Relaxed point defects in Y2Se3 (Fddd)

Each is one defect in a periodic cell, named by the atoms that it adds and removes. Nearby atoms may have rearranged, and its site needn't be the most stable one. Unless it was free, the lattice is the bulk crystal's, which may come from another functional.

As in place of one Se atom (AsSe35Y24, charge +1), relaxed in r2SCAN+rVV10:
60
Lattice="0 -11.4618 0 0 -5.7309 12.1968 -12.2624 -5.7309 0" pbc="T T T"
Y -3.207 -4.141 0.937
Y -11.169 -15.689 0.998
Se -11.122 -12.868 0.96
Y -7.134 -10.048 1.007
Se -7.138 -7.213 1.045
Se -3.216 -7.024 0.982
Se -7.162 -12.898 1.056
Se -2.994 -12.773 1.12
Se -11.382 -7.04 1.127
Y -1.105 -6.802 2.675
Se -9.183 -15.86 3.042
Y -5.118 -12.851 3.024
Y -9.213 -7.241 2.961
Se -1.122 -4.109 3.029
Y -9.171 -12.982 3.061
Se -9.151 -10.112 3.054
Se -5.151 -9.998 3.063
Y -5.156 -7.117 3.102
Se -5.087 -4.243 3.059
Y -1.05 -12.84 3.196
Se -0.65 -9.493 3.397
As -11.608 -13.392 4.683
Se -3.015 -7.049 4.903
Se -7.141 -12.884 5.04
Se -7.235 -7.208 5.024
Se -11.177 -18.747 5.056
Se -3.127 -12.863 5.069
Y -7.149 -10.045 5.093
Y -3.107 -4.262 5.127
Y -10.975 -16.013 5.311
Y -1.104 -7.261 7.045
Y -9.126 -18.711 7.149
Y -5.14 -12.913 7.105
Se -9.16 -10.065 7.14
Se -1.062 -4.403 7.135
Se -5.048 -15.75 7.182
Se -5.169 -10.077 7.163
Se -0.918 -10.105 7.215
Se -9.158 -15.826 7.287
Se -11.146 -18.651 9.145
Se -7.137 -18.67 9.139
Se -11.336 -12.919 9.096
Se -7.141 -12.93 9.127
Y -11.249 -10.055 9.073
Y -3.053 -10.049 9.07
Se -3.031 -7.179 9.14
Y -7.077 -15.808 9.16
Y -3.042 -15.756 9.214
Se -3.149 -12.902 9.15
Y -7.177 -10.076 9.187
Y -11.246 -15.788 9.298
Se -9.25 -10.044 11.13
Se -5.102 -10.045 11.089
Y -9.131 -18.662 11.175
Se -9.106 -15.813 11.157
Se -0.95 -15.762 11.158
Se -5.104 -15.74 11.18
Y -5.175 -12.897 11.167
Se -1.112 -9.98 11.186
Y -1.03 -7.14 11.191

As in place of one Se atom (AsSe35Y24, charge +3), loosely relaxed in r2SCAN+rVV10:
60
Lattice="0 -11.4618 0 0 -5.7309 12.1968 -12.2624 -5.7309 0" pbc="T T T"
Y -11.025 -15.76 0.973
Se -10.695 -12.949 0.957
Y -7.103 -9.998 1.008
Se -3.453 -7.011 0.966
Y -3.375 -4.106 0.992
Se -6.954 -12.868 1.063
Se -2.965 -12.763 1.136
Se -7.192 -7.161 1.109
Se -11.263 -7.104 1.151
Y -0.921 -6.709 1.671
Y -8.849 -12.942 3.031
Se -0.985 -9.657 2.967
Se -1.167 -4.292 2.986
Y -0.999 -13.006 3.138
Y -4.971 -12.761 3.11
Se -9.115 -10.109 3.087
Se -5.111 -9.933 3.083
Y -9.198 -7.213 3.068
Y -5.212 -7.084 3.129
Se -5.083 -4.232 3.213
Se -9.333 -15.728 3.257
As -0.622 -7.647 4.302
Se -11.243 -18.647 5.086
Se -7.018 -12.854 5.082
Se -2.976 -12.92 5.119
Y -7.103 -10.006 5.121
Se -2.894 -7.264 5.111
Se -7.203 -7.162 5.08
Y -3.008 -4.304 5.179
Y -11.343 -15.903 5.258
Y -9.199 -18.644 7.114
Y -5.024 -12.906 7.123
Se -5.073 -10.069 7.144
Se -9.18 -10.017 7.095
Se -9.354 -15.775 7.196
Se -4.949 -15.762 7.198
Se -1.017 -4.447 7.219
Se -0.988 -10.09 7.319
Y -1.109 -7.261 7.375
Se -7.056 -18.63 8.961
Y -7.133 -15.758 9.017
Se -7.173 -12.909 8.991
Y -11.175 -10.079 9.121
Y -7.149 -10.056 9.069
Se -11.079 -18.688 9.242
Se -11.281 -12.968 9.237
Y -3.101 -10.07 9.19
Y -3.022 -15.72 9.318
Se -3.144 -12.89 9.252
Se -3.029 -7.18 9.336
Y -11.244 -15.861 9.365
Y -8.864 -18.685 11.071
Se -9.047 -15.843 11.127
Se -5.192 -15.692 11.119
Y -5.336 -12.861 11.116
Se -9.12 -10.07 11.109
Se -5.199 -10.008 11.098
Se -0.871 -15.762 11.235
Se -1.132 -10.087 11.347
Y -0.967 -7.171 11.316

As in place of one Se atom (AsSe35Y24, charge +2, atomic moments summing to 0.6 μB), relaxed in r2SCAN+rVV10:
60
Lattice="0 -11.4618 0 0 -5.7309 12.1968 -12.2624 -5.7309 0" pbc="T T T"
Y -3.237 -4.13 0.937
Y -11.156 -15.701 0.981
Se -11.07 -12.871 0.966
Y -7.123 -10.033 1.003
Se -3.269 -7.022 0.95
Se -7.139 -12.895 1.055
Se -2.993 -12.765 1.111
Se -7.145 -7.194 1.066
Se -11.35 -7.048 1.126
Y -1.109 -6.82 2.521
Y -9.098 -12.943 3.03
Y -5.088 -12.839 3.035
Y -9.204 -7.232 2.98
Se -1.122 -4.15 2.996
Se -9.251 -15.802 3.129
Se -9.146 -10.099 3.052
Se -5.141 -9.989 3.062
Y -5.147 -7.114 3.114
Se -5.083 -4.245 3.083
Y -1.041 -12.882 3.171
Se -0.731 -9.563 3.316
As -11.733 -13.52 4.569
Se -2.894 -7.072 4.873
Se -7.126 -12.882 5.035
Se -7.221 -7.2 5.03
Se -11.184 -18.81 5.056
Se -3.102 -12.87 5.07
Y -7.138 -10.041 5.093
Y -3.078 -4.264 5.123
Y -11.088 -16.102 5.365
Y -9.121 -18.716 7.146
Y -5.127 -12.914 7.1
Se -9.162 -10.065 7.136
Y -1.136 -7.24 7.15
Se -1.059 -4.409 7.148
Se -5.023 -15.753 7.175
Se -5.159 -10.075 7.151
Se -0.946 -10.08 7.23
Se -9.199 -15.834 7.262
Se -7.125 -18.673 9.122
Y -7.086 -15.807 9.122
Se -11.333 -12.932 9.11
Se -7.158 -12.936 9.092
Y -11.242 -10.061 9.084
Y -3.091 -10.063 9.097
Se -11.139 -18.661 9.156
Y -3.042 -15.733 9.234
Se -3.154 -12.896 9.161
Y -7.175 -10.088 9.164
Se -3.041 -7.172 9.173
Y -11.245 -15.801 9.323
Se -9.092 -15.813 11.148
Y -5.222 -12.883 11.147
Se -9.229 -10.041 11.129
Se -5.129 -10.031 11.092
Y -9.096 -18.659 11.15
Se -0.942 -15.757 11.172
Se -5.126 -15.726 11.164
Se -1.13 -9.982 11.193
Y -1.015 -7.137 11.219
